Relaxed crystal structures

RbRe3Br10 (C2/m), relaxed in r2SCAN+rVV10:
{"group": "C2/m", "cell": {"a": 14.571, "b": 10.959, "c": 10.199, "beta": 92.37}, "sites": [["Rb", "4g", 0, 0.214, 0], ["Re", "4i", 0.2362, 0, 0.8144], ["Re", "8j", 0.2016, 0.3898, 0.3702], ["Br", "4i", 0.0709, 0, 0.7446], ["Br", "4i", 0.1579, 0, 0.0524], ["Br", "4i", 0.3591, 0, 0.4315], ["Br", "4i", 0.3732, 0, 0.968], ["Br", "8j", 0.0446, 0.3439, 0.2951], ["Br", "8j", 0.1573, 0.1611, 0.4949], ["Br", "8j", 0.236, 0.2333, 0.8194]]}

RbSnBr3 (Pna21), relaxed in r2SCAN+rVV10:
{"group": "Pna2_1", "cell": {"a": 8.362, "b": 7.59, "c": 11.318}, "sites": [["Rb", "4a", 0.0889, 0.9643, 0.25], ["Sn", "4a", 0.0064, 0.4957, 0.0049], ["Br", "4a", 0.4802, 0.0994, 0.2495], ["Br", "4a", 0.3005, 0.674, 0.0512], ["Br", "4a", 0.684, 0.3145, 0.9543]]}

Rb2PtBr6 (P63mc), relaxed in r2SCAN+rVV10:
{"group": "P6_3mc", "cell": {"a": 7.292, "c": 12.037}, "sites": [["Rb", "2a", 0, 0, 0.112], ["Rb", "2b", "1/3", "2/3", 0.8549], ["Pt", "2b", "1/3", "2/3", 0.2316], ["Br", "6c", 0.1708, 0.8292, 0.3487], ["Br", "6c", 0.4923, 0.5077, 0.1111]]}

Rb2PtBr6 (P-3m1), relaxed in r2SCAN+rVV10:
{"group": "P-3m1", "cell": {"a": 7.236, "c": 6.259}, "sites": [["Rb", "2d", "1/3", "2/3", 0.77], ["Pt", "1a", 0, 0, 0], ["Br", "6i", 0.1629, 0.8371, 0.2262]]}
